Relaxed crystal structures

InThMo2N5 (P4/nmm), relaxed in r2SCAN:
{"group": "P4/nmm", "origin": 2, "cell": {"a": 4.106, "c": 13.928}, "sites": [["In", "2c", 0.25, 0.25, 0.4469], ["Th", "2c", 0.25, 0.25, 0.742], ["Mo", "2a", 0.75, 0.25, 0], ["Mo", "2c", 0.25, 0.25, 0.148], ["N", "2b", 0.75, 0.25, 0.5], ["N", "2c", 0.25, 0.25, 0.2929], ["N", "2c", 0.25, 0.25, 0.9867], ["N", "4f", 0.75, 0.25, 0.1573]]}

InThMo2N5 (P4/mmm), relaxed in r2SCAN:
{"group": "P4/mmm", "cell": {"a": 3.932, "c": 8.008}, "sites": [["In", "1a", 0, 0, 0], ["Th", "1b", 0, 0, 0.5], ["Mo", "2h", 0.5, 0.5, 0.2361], ["N", "1c", 0.5, 0.5, 0], ["N", "4i", 0, 0.5, 0.3099]]}

InThMo2N5 (Pm), relaxed in r2SCAN:
{"group": "Pm", "cell": {"a": 5.852, "b": 23.61, "c": 5.009, "beta": 90}, "sites": [["Mo", "1a", 0, 0, 0], ["Mo", "1a", 0.5052, 0, 0], ["Mo", "1a", 0.2527, 0, 0.4985], ["Mo", "1a", 0.7526, 0, 0.492], ["N", "2c", 0.0094, 0.0542, 0.3342], ["N", "2c", 0.496, 0.0542, 0.3342], ["N", "2c", 0.2527, 0.0555, 0.8316], ["N", "2c", 0.7525, 0.0533, 0.824], ["In", "2c", -0.0135, 0.1214, 0.6626], ["In", "2c", 0.5185, 0.1215, 0.6629], ["In", "2c", 0.2531, 0.1218, 0.161], ["N", "2c", 0.0111, 0.1858, -0.0114], ["N", "2c", 0.4941, 0.1861, -0.0103], ["N", "2c", 0.2529, 0.1828, 0.4985], ["N", "2c", 0.7519, 0.1856, 0.499], ["Mo", "2c", -0.0003, 0.2394, 0.326], ["Mo", "2c", 0.5051, 0.24, 0.3257], ["Mo", "2c", 0.2527, 0.2423, 0.8249], ["Mo", "2c", 0.7524, 0.2397, 0.832], ["N", "2c", 0.0014, 0.2938, -0.0074], ["N", "2c", 0.5024, 0.2947, -0.002], ["N", "2c", 0.2513, 0.2906, 0.4854], ["N", "2c", 0.7535, 0.2906, 0.4985], ["Th", "2c", 0.2067, 0.3708, 0.2047], ["Th", "2c", 0.7049, 0.375, 0.7607], ["N", "2c", 0.8278, 0.4026, 0.2017], ["N", "2c", 0.3289, 0.4025, 0.7624], ["Th", "1b", 0.7972, 0.5, 0.237], ["Th", "1b", 0.2925, 0.5, 0.7321], ["N", "1b", 0.2081, 0.5, 0.2376], ["N", "1b", 0.7082, 0.5, 0.7315]]}

InThMo2N5 (P21/m), relaxed in r2SCAN:
{"group": "P2_1/m", "cell": {"a": 5.251, "b": 5.895, "c": 14.712, "beta": 92.72}, "sites": [["In", "2a", 0, 0, 0], ["In", "2e", 0.4993, 0.25, 0.0008], ["Th", "2e", 0.0269, 0.25, 0.5838], ["Th", "2e", 0.5031, 0.25, 0.4126], ["Mo", "2e", 0.1409, 0.25, 0.806], ["Mo", "2e", 0.8623, 0.25, 0.1978], ["Mo", "4f", 0.3614, 0.5006, 0.1947], ["N", "2e", 0.1821, 0.25, 0.1032], ["N", "2e", 0.2059, 0.25, 0.2745], ["N", "2e", 0.7975, 0.25, 0.7285], ["N", "2e", 0.817, 0.25, 0.8992], ["N", "4f", 0.2504, 0.5003, 0.4948], ["N", "4f", 0.2957, 0.0011, 0.7214], ["N", "4f", 0.3152, 0.5018, 0.8951]]}

InThMo2N5 (P2), relaxed in r2SCAN:
{"group": "P2", "cell": {"a": 5.871, "b": 5.165, "c": 22.935, "beta": 90.12}, "sites": [["Mo", "1a", 0, 0.5045, 0], ["Mo", "1c", 0.5, 0.498, 0], ["Mo", "2e", 0.2534, 0.0064, 0], ["N", "2e", 0.2429, 0.3414, 0.0554], ["N", "2e", 0.7579, 0.3412, 0.0553], ["N", "2e", 0.0004, 0.8387, 0.0567], ["N", "2e", 0.5005, 0.8284, 0.0543], ["In", "2e", 0.7371, 0.6682, 0.124], ["In", "2e", 0.265, 0.6682, 0.124], ["In", "2e", 0.0006, 0.1663, 0.1243], ["N", "2e", 0.2412, 0.9903, 0.1894], ["N", "2e", 0.7619, 0.9912, 0.1896], ["N", "2e", 0.001, 0.5018, 0.186], ["N", "2e", 0.5022, 0.5042, 0.1888], ["Mo", "2e", 0.2548, 0.3289, 0.2437], ["Mo", "2e", 0.7493, 0.3284, 0.2446], ["Mo", "2e", 0.0018, 0.83, 0.2478], ["Mo", "2e", 0.5026, 0.8351, 0.2444], ["N", "2e", 0.2553, 0.9998, 0.3002], ["N", "2e", 0.7507, 0.9997, 0.3006], ["N", "2e", 0.0041, 0.4923, 0.2964], ["N", "2e", 0.4993, 0.498, 0.296], ["Th", "2e", 0.0189, 0.2232, 0.3793], ["Th", "2e", 0.4835, 0.7427, 0.3834], ["N", "2e", 0.2513, 0.4799, 0.4272], ["N", "2e", 0.2474, 0.9804, 0.4484], ["N", "2e", 0.7503, 0.4782, 0.4347], ["Th", "1d", 0.5, 0.2638, 0.5], ["Th", "1b", 0, 0.6937, 0.5]]}

In2Mo3N6 (P63/mcm), relaxed in r2SCAN:
{"group": "P6_3/mcm", "cell": {"a": 5.075, "c": 11.225}, "sites": [["In", "4d", "1/3", "2/3", 0], ["Mo", "6g", 0.3281, 0, 0.25], ["N", "12k", 0.6564, 0, 0.1372]]}

InThMo2N5 (P-1), relaxed in r2SCAN:
{"group": "P-1", "cell": {"a": 5.826, "b": 5.02, "c": 32.088, "alpha": 91.92, "beta": 92.19, "gamma": 90.02}, "sites": [["In", "2i", 0.2099, 0.2486, 0.0001], ["N", "2i", 0.1257, 0.5533, 0.0492], ["N", "2i", 0.634, 0.5601, 0.0509], ["N", "2i", 0.3811, 0.0525, 0.0517], ["N", "2i", 0.8874, 0.0499, 0.0499], ["Mo", "2i", 0.1394, 0.893, 0.089], ["Mo", "2i", 0.6414, 0.8976, 0.0895], ["Mo", "2i", 0.3914, 0.3994, 0.0879], ["Mo", "2i", 0.8896, 0.3974, 0.0884], ["N", "2i", 0.1556, 0.5661, 0.1288], ["N", "2i", 0.6422, 0.5685, 0.1291], ["N", "2i", 0.3986, 0.0785, 0.131], ["N", "2i", 0.899, 0.0759, 0.1285], ["In", "2i", 0.1424, 0.2506, 0.176], ["In", "2i", 0.6739, 0.2507, 0.1761], ["In", "2i", 0.4079, 0.7506, 0.1763], ["N", "2i", 0.1774, 0.9363, 0.2251], ["N", "2i", 0.6595, 0.9353, 0.2253], ["N", "2i", 0.4184, 0.4258, 0.2234], ["N", "2i", 0.9178, 0.4231, 0.2248], ["Mo", "2i", 0.1742, 0.6063, 0.2642], ["Mo", "2i", 0.6788, 0.6065, 0.2646], ["Mo", "2i", 0.4273, 0.1086, 0.2665], ["Mo", "2i", 0.9264, 0.1008, 0.2645], ["N", "2i", 0.1836, 0.9502, 0.3052], ["N", "2i", 0.6867, 0.9442, 0.306], ["N", "2i", 0.433, 0.4531, 0.303], ["N", "2i", 0.9354, 0.4421, 0.3024], ["Th", "2i", 0.4158, 0.7544, 0.3577], ["Th", "2i", 0.9171, 0.1905, 0.3619], ["N", "2i", 0.0442, 0.7535, 0.3874], ["N", "2i", 0.5556, 0.1947, 0.3894], ["Th", "2i", 0.0166, 0.7406, 0.4573], ["Th", "2i", 0.466, 0.2401, 0.4577], ["N", "2i", 0.4301, 0.7424, 0.4669], ["N", "2i", 1.0471, 0.2432, 0.4648]]}

Th3Mo2N7 (Pm), relaxed in r2SCAN:
{"group": "Pm", "cell": {"a": 5.736, "b": 12.432, "c": 4.871, "beta": 89.95}, "sites": [["Mo", "1a", 0, 0, 0.326], ["Mo", "1a", 0.5059, 0, 0.3275], ["Mo", "1a", 0.2554, 0, 0.8215], ["Mo", "1a", 0.7534, 0, 0.8332], ["N", "2c", 0.006, 0.1031, 0.9884], ["N", "2c", 0.5046, 0.1037, 0.9947], ["N", "2c", 0.2511, 0.0981, 0.4889], ["N", "2c", 0.753, 0.0982, 0.4984], ["Th", "2c", 0.2399, 0.2482, 0.2043], ["Th", "2c", 0.7394, 0.2587, 0.7437], ["N", "2c", 0.8496, 0.3123, 0.222], ["N", "2c", 0.3543, 0.3124, 0.7334], ["Th", "1b", 0.8251, 0.5, 0.2298], ["Th", "1b", 0.3208, 0.5, 0.7231], ["N", "1b", 0.2438, 0.5, 0.2217], ["N", "1b", 0.7455, 0.5, 0.7304]]}

In3Mo4N8 (P63/mmc), relaxed in r2SCAN:
{"group": "P6_3/mmc", "cell": {"a": 5.833, "c": 11.953}, "sites": [["In", "2a", 0, 0, 0], ["In", "4f", "1/3", "2/3", -0.0248], ["Mo", "2b", 0, 0, 0.25], ["Mo", "6h", 0.4982, -0.0036, 0.25], ["N", "4f", "1/3", "2/3", 0.1488], ["N", "12k", 0.8342, 0.6684, 0.1423]]}

In3Mo4N8 (Pmma), relaxed in r2SCAN:
{"group": "Pmma", "cell": {"a": 11.47, "b": 5.898, "c": 5.075}, "sites": [["In", "2a", 0, 0, 0], ["In", "4h", 0, 0.2657, 0.5], ["Mo", "2e", 0.25, 0, 0.3366], ["Mo", "2f", 0.25, 0.5, 0.3311], ["Mo", "4k", 0.25, 0.253, 0.8382], ["N", "4i", 0.1363, 0, 0.67], ["N", "4j", 0.1408, 0.5, 0.6612], ["N", "8l", 0.1386, 0.2428, 0.1731]]}

InThMo2N5 (P3), relaxed in r2SCAN:
{"group": "P3", "cell": {"a": 5.898, "c": 23.644}, "sites": [["Mo", "1c", "2/3", "1/3", 0], ["Mo", "3d", 0.1675, 0.335, 0.0032], ["N", "1b", "1/3", "2/3", 0.0537], ["N", "3d", 0.8362, 0.6724, 0.0565], ["In", "1c", "2/3", "1/3", 0.1156], ["In", "1a", 0, 0, 0.1305], ["In", "1b", "1/3", "2/3", 0.1403], ["N", "1c", "2/3", "1/3", 0.2011], ["N", "3d", 0.1631, 0.3259, 0.1978], ["Mo", "1b", "1/3", "2/3", 0.2544], ["Mo", "3d", 0.8303, 0.6607, 0.2524], ["N", "1c", "2/3", "1/3", 0.3018], ["N", "3d", 0.1704, 0.3404, 0.3056], ["Th", "1a", 0, 0, 0.3761], ["Th", "1b", "1/3", "2/3", 0.396], ["N", "3d", 0.2989, 0.3079, 0.4409], ["Th", "1c", "2/3", "1/3", 0.482], ["Th", "1a", 0, 0, 0.5242], ["N", "3d", 0.3679, 0.0254, 0.5653], ["Th", "1b", "1/3", "2/3", 0.6103], ["Th", "1c", "2/3", "1/3", 0.6299], ["N", "1a", 0, 0, 0.7037], ["N", "3d", 0.4961, -0.0074, 0.7007], ["Mo", "1b", "1/3", "2/3", 0.7521], ["Mo", "3d", 0.8367, 0.6731, 0.7536], ["N", "1a", 0, 0, 0.8045], ["N", "3d", 0.5038, 0.0079, 0.8086], ["In", "1b", "1/3", "2/3", 0.8663], ["In", "1c", "2/3", "1/3", 0.8742], ["In", "1a", 0, 0, 0.8903], ["N", "1b", "1/3", "2/3", 0.9527], ["N", "3d", 0.8332, 0.6664, 0.9479]]}

InThMo2N5 (P3), relaxed in r2SCAN:
{"group": "P3", "cell": {"a": 5.893, "c": 24.146}, "sites": [["Mo", "1c", "2/3", "1/3", 0], ["Mo", "3d", 0.1684, 0.3367, 0.0004], ["N", "1b", "1/3", "2/3", 0.0499], ["N", "3d", 0.8333, 0.6666, 0.0537], ["In", "1c", "2/3", "1/3", 0.115], ["Th", "1a", 0, 0, 0.1283], ["In", "1b", "1/3", "2/3", 0.1389], ["N", "1c", "2/3", "1/3", 0.2005], ["N", "3d", 0.1674, 0.3349, 0.1982], ["Mo", "1b", "1/3", "2/3", 0.2555], ["Mo", "3d", 0.8321, 0.6641, 0.2512], ["N", "1c", "2/3", "1/3", 0.2978], ["N", "3d", 0.1632, 0.3266, 0.3013], ["Th", "1a", 0, 0, 0.3767], ["In", "1c", "2/3", "1/3", 0.4445], ["N", "3d", 0.291, 0.2788, 0.4448], ["Th", "1b", "1/3", "2/3", 0.477], ["Th", "1a", 0, 0, 0.5256], ["N", "3d", 0.0235, 0.3862, 0.5573], ["In", "1c", "2/3", "1/3", 0.5929], ["Th", "1b", "1/3", "2/3", 0.6204], ["N", "1c", "2/3", "1/3", 0.6902], ["N", "3d", 0.1703, 0.3419, 0.6982], ["Mo", "1b", "1/3", "2/3", 0.7488], ["Mo", "3d", 0.8324, 0.6644, 0.7445], ["N", "1c", "2/3", "1/3", 0.7913], ["N", "3d", 0.1649, 0.33, 0.8013], ["In", "1b", "1/3", "2/3", 0.8623], ["Th", "1a", 0, 0, 0.8711], ["In", "1c", "2/3", "1/3", 0.8807], ["N", "1b", "1/3", "2/3", 0.9506], ["N", "3d", 0.8328, 0.6656, 0.9477]]}

InThMo2N5 (R3), relaxed in r2SCAN:
{"group": "R3", "cell": {"a": 5.888, "c": 71.586}, "sites": [["Mo", "3a", "2/3", "1/3", 0], ["Mo", "9b", 0.1677, 0.3355, -0.0001], ["N", "3a", "1/3", "2/3", -0.0168], ["N", "9b", 0.8328, 0.6656, -0.0178], ["In", "3a", "2/3", "1/3", -0.0398], ["Th", "3a", 0, 0, -0.0436], ["In", "3a", "1/3", "2/3", -0.047], ["N", "3a", "2/3", "1/3", -0.0696], ["N", "9b", 0.1671, 0.3344, -0.0674], ["Mo", "3a", "1/3", "2/3", -0.0866], ["Mo", "9b", 0.8319, 0.6636, -0.0855], ["N", "3a", "2/3", "1/3", -0.1036], ["N", "9b", 0.1645, 0.3294, -0.1021], ["Th", "3a", 0, 0, -0.1265], ["In", "3a", "2/3", "1/3", -0.1385], ["N", "9b", 0.3044, 0.2876, -0.1486], ["Th", "3a", "1/3", "2/3", -0.1599], ["Th", "3a", 0, 0, -0.1751], ["N", "9b", 0.0248, 0.37, -0.1888], ["Th", "3a", "2/3", "1/3", -0.2033], ["Th", "3a", "1/3", "2/3", -0.2095], ["N", "3a", "1/3", "2/3", 0.0166], ["N", "9b", 0.838, 0.6759, 0.018], ["In", "3a", "2/3", "1/3", 0.0375], ["In", "3a", 0, 0, 0.0419], ["In", "3a", "1/3", "2/3", 0.0452], ["N", "3a", "2/3", "1/3", 0.0655], ["N", "9b", 0.162, 0.3244, 0.0641], ["Mo", "3a", "1/3", "2/3", 0.0828], ["Mo", "9b", 0.8308, 0.6613, 0.0823], ["N", "3a", "2/3", "1/3", 0.0985], ["N", "9b", 0.1692, 0.3392, 0.0996]]}

InThMo2N5 (P3), relaxed in r2SCAN:
{"group": "P3", "cell": {"a": 5.892, "c": 24.434}, "sites": [["In", "1a", 0, 0, 0], ["In", "1b", "1/3", "2/3", 0.0121], ["In", "1c", "2/3", "1/3", 0.989], ["N", "1c", "2/3", "1/3", 0.0724], ["N", "3d", 0.1624, 0.3247, 0.0684], ["Mo", "1b", "1/3", "2/3", 0.1217], ["Mo", "3d", 0.8312, 0.6624, 0.1216], ["N", "1c", "2/3", "1/3", 0.172], ["N", "3d", 0.1679, 0.3358, 0.1728], ["Th", "1a", 0, 0, 0.2442], ["Th", "1b", "1/3", "2/3", 0.2474], ["N", "3d", 0.1647, 0.3293, 0.3136], ["In", "1c", "2/3", "1/3", 0.3303], ["Th", "1b", "1/3", "2/3", 0.3827], ["Th", "1a", 0, 0, 0.3866], ["N", "1c", "2/3", "1/3", 0.457], ["N", "3d", 0.1696, 0.3394, 0.454], ["Mo", "1b", "1/3", "2/3", 0.5087], ["Mo", "3d", 0.8302, 0.66, 0.5057], ["N", "1c", "2/3", "1/3", 0.5582], ["N", "3d", 0.1646, 0.3305, 0.5551], ["Th", "1a", 0, 0, 0.6216], ["In", "1c", "2/3", "1/3", 0.665], ["N", "3d", 0.3024, 0.2969, 0.6914], ["In", "1b", "1/3", "2/3", 0.6957], ["Th", "1a", 0, 0, 0.7625], ["N", "1b", "1/3", "2/3", 0.8337], ["N", "3d", 0.8359, 0.6723, 0.8323], ["Mo", "1c", "2/3", "1/3", 0.8774], ["Mo", "3d", 0.1686, 0.337, 0.8817], ["N", "1b", "1/3", "2/3", 0.9304], ["N", "3d", 0.8369, 0.6739, 0.9348]]}

InThMo2N5 (P3), relaxed in r2SCAN:
{"group": "P3", "cell": {"a": 7.788, "c": 15.191}, "sites": [["In", "3d", 0.4126, 0.14, 0.0048], ["In", "3d", 0.5873, 0.86, 1.006], ["N", "1b", "1/3", "2/3", 0.1019], ["N", "3d", 0.7556, 0.8042, 0.1063], ["N", "3d", 0.9052, 0.5203, 0.1007], ["Mo", "1c", "2/3", "1/3", 0.1896], ["Mo", "3d", 0.0946, 0.4764, 0.1923], ["Mo", "3d", 0.2369, 0.189, 0.1891], ["N", "1b", "1/3", "2/3", 0.2693], ["N", "3d", 0.7626, 0.8139, 0.2709], ["N", "3d", 0.8983, 0.5222, 0.2696], ["Th", "3d", 0.8097, 0.6676, 0.4018], ["In", "1b", "1/3", "2/3", 0.4096], ["N", "1a", 0, 0, 0.4485], ["N", "3d", 0.443, 0.4755, 0.4539], ["N", "3d", 0.7884, 0.6565, 0.5643], ["Th", "1a", 0, 0, 0.6108], ["Th", "3d", 0.4701, 0.4543, 0.6045], ["N", "1c", "2/3", "1/3", 0.73], ["N", "3d", 0.101, 0.4754, 0.7415], ["N", "3d", 0.2342, 0.194, 0.7376], ["Mo", "1b", "1/3", "2/3", 0.8205], ["Mo", "3d", 0.7637, 0.8105, 0.8199], ["Mo", "3d", 0.9047, 0.5241, 0.8173], ["N", "1c", "2/3", "1/3", 0.9053], ["N", "3d", 0.0941, 0.4786, 0.9082], ["N", "3d", 0.244, 0.1955, 0.9029]]}

In6Mo7N14 (P63/m), relaxed in r2SCAN:
{"group": "P6_3/m", "cell": {"a": 7.803, "c": 11.862}, "sites": [["In", "12i", 0.4122, 0.1398, -0.001], ["Mo", "2d", "2/3", "1/3", 0.25], ["Mo", "6h", 0.095, 0.4765, 0.25], ["Mo", "6h", 0.2364, 0.1888, 0.25], ["N", "4f", "1/3", "2/3", 0.1398], ["N", "12i", 0.756, 0.8043, 0.144], ["N", "12i", 0.9032, 0.5229, 0.1421]]}

InThMo2N5 (R3), relaxed in r2SCAN+rVV10:
{"group": "R3", "cell": {"a": 5.873, "c": 71.391}, "sites": [["Mo", "3a", "2/3", "1/3", 0], ["Mo", "9b", 0.1677, 0.3354, -0.0002], ["N", "3a", "1/3", "2/3", -0.0169], ["N", "9b", 0.8327, 0.6653, -0.0179], ["In", "3a", "2/3", "1/3", -0.0399], ["Th", "3a", 0, 0, -0.0436], ["In", "3a", "1/3", "2/3", -0.047], ["N", "3a", "2/3", "1/3", -0.0696], ["N", "9b", 0.1672, 0.3346, -0.0674], ["Mo", "3a", "1/3", "2/3", -0.0867], ["Mo", "9b", 0.8319, 0.6637, -0.0856], ["N", "3a", "2/3", "1/3", -0.1038], ["N", "9b", 0.1648, 0.33, -0.1022], ["Th", "3a", 0, 0, -0.1266], ["In", "3a", "2/3", "1/3", -0.1382], ["N", "9b", 0.3051, 0.2867, -0.1487], ["Th", "3a", "1/3", "2/3", -0.1599], ["Th", "3a", 0, 0, -0.1751], ["N", "9b", 0.0249, 0.3711, -0.1887], ["Th", "3a", "2/3", "1/3", -0.2033], ["Th", "3a", "1/3", "2/3", -0.2094], ["N", "3a", "1/3", "2/3", 0.0166], ["N", "9b", 0.838, 0.6759, 0.0181], ["In", "3a", "2/3", "1/3", 0.0376], ["In", "3a", 0, 0, 0.0418], ["In", "3a", "1/3", "2/3", 0.0451], ["N", "3a", "2/3", "1/3", 0.0656], ["N", "9b", 0.162, 0.3244, 0.0641], ["Mo", "3a", "1/3", "2/3", 0.0828], ["Mo", "9b", 0.8308, 0.6614, 0.0824], ["N", "3a", "2/3", "1/3", 0.0987], ["N", "9b", 0.1693, 0.3396, 0.0997]]}

InThMo2N5 (P3), relaxed in r2SCAN+rVV10:
{"group": "P3", "cell": {"a": 7.766, "c": 15.153}, "sites": [["In", "3d", 0.4125, 0.14, 0.0048], ["In", "3d", 0.5873, 0.86, 0.0059], ["N", "1b", "1/3", "2/3", 0.1017], ["N", "3d", 0.7562, 0.8047, 0.1061], ["N", "3d", 0.9052, 0.5201, 0.1006], ["Mo", "1c", "2/3", "1/3", 0.1897], ["Mo", "3d", 0.0946, 0.4763, 0.1924], ["Mo", "3d", 0.2371, 0.1891, 0.1892], ["N", "1b", "1/3", "2/3", 0.2696], ["N", "3d", 0.7626, 0.8144, 0.2711], ["N", "3d", 0.8984, 0.5217, 0.2702], ["Th", "3d", 0.8069, 0.6668, 0.4018], ["In", "1b", "1/3", "2/3", 0.4098], ["N", "1a", 0, 0, 0.4485], ["N", "3d", 0.4392, 0.4723, 0.4538], ["N", "3d", 0.7852, 0.6561, 0.5644], ["Th", "1a", 0, 0, 0.6102], ["Th", "3d", 0.4665, 0.452, 0.6046], ["N", "1c", "2/3", "1/3", 0.7297], ["N", "3d", 0.1011, 0.4749, 0.741], ["N", "3d", 0.2346, 0.1941, 0.7372], ["Mo", "1b", "1/3", "2/3", 0.8203], ["Mo", "3d", 0.7637, 0.8105, 0.8198], ["Mo", "3d", 0.9046, 0.5239, 0.8173], ["N", "1c", "2/3", "1/3", 0.9055], ["N", "3d", 0.0942, 0.4787, 0.9081], ["N", "3d", 0.2435, 0.1952, 0.903]]}

InThMo2N5 (P21/m), relaxed in r2SCAN:
{"group": "P2_1/m", "cell": {"a": 4.985, "b": 3.7, "c": 30.154, "beta": 94.07}, "sites": [["In", "2e", 0.1226, 0.25, 0.0558], ["In", "2e", 0.3687, 0.25, 0.9603], ["Th", "2e", 0.0141, 0.25, 0.1986], ["Th", "2e", 0.1889, 0.25, 0.6003], ["Mo", "2e", 0.3352, 0.25, 0.3381], ["Mo", "2e", 0.3886, 0.25, 0.4613], ["Mo", "2e", 0.5102, 0.25, 0.7396], ["Mo", "2e", 0.5626, 0.25, 0.8619], ["N", "2e", 0.0024, 0.25, 0.3521], ["N", "2e", 0.0438, 0.25, 0.4473], ["N", "2e", 0.1773, 0.25, 0.754], ["N", "2e", 0.2148, 0.25, 0.8485], ["N", "2e", 0.2904, 0.25, 0.1294], ["N", "2e", 0.3403, 0.25, 0.2677], ["N", "2e", 0.4552, 0.25, 0.5318], ["N", "2e", 0.5068, 0.25, 0.3997], ["N", "2e", 0.5147, 0.25, 0.6689], ["N", "2e", 0.6782, 0.25, 0.8008]]}

ThMo2N5 (Pmmn), relaxed in r2SCAN:
{"group": "Pmmn", "origin": 2, "cell": {"a": 12.023, "b": 3.732, "c": 4.982}, "sites": [["Th", "2b", 0.25, 0.75, 0.8549], ["Mo", "4f", 0.4043, 0.25, 0.4081], ["N", "4f", 0.369, 0.25, 0.0701], ["N", "4f", 0.5801, 0.25, 0.4409], ["N", "2a", 0.25, 0.25, 0.556]]}

InThMo2N5 (P21/m), relaxed in r2SCAN+rVV10:
{"group": "P2_1/m", "cell": {"a": 4.935, "b": 3.699, "c": 29.888, "beta": 93.91}, "sites": [["In", "2e", 0.1184, 0.25, 0.0552], ["In", "2e", 0.3679, 0.25, 0.9613], ["Th", "2e", 0.0246, 0.25, 0.1977], ["Th", "2e", 0.1935, 0.25, 0.6007], ["Mo", "2e", 0.328, 0.25, 0.3375], ["Mo", "2e", 0.3794, 0.25, 0.4612], ["Mo", "2e", 0.4985, 0.25, 0.7404], ["Mo", "2e", 0.5484, 0.25, 0.8637], ["N", "2e", -0.0107, 0.25, 0.3508], ["N", "2e", 0.0297, 0.25, 0.448], ["N", "2e", 0.1596, 0.25, 0.754], ["N", "2e", 0.1973, 0.25, 0.8502], ["N", "2e", 0.303, 0.25, 0.128], ["N", "2e", 0.3525, 0.25, 0.2669], ["N", "2e", 0.4646, 0.25, 0.5319], ["N", "2e", 0.4953, 0.25, 0.3994], ["N", "2e", 0.5217, 0.25, 0.6695], ["N", "2e", 0.6626, 0.25, 0.8018]]}
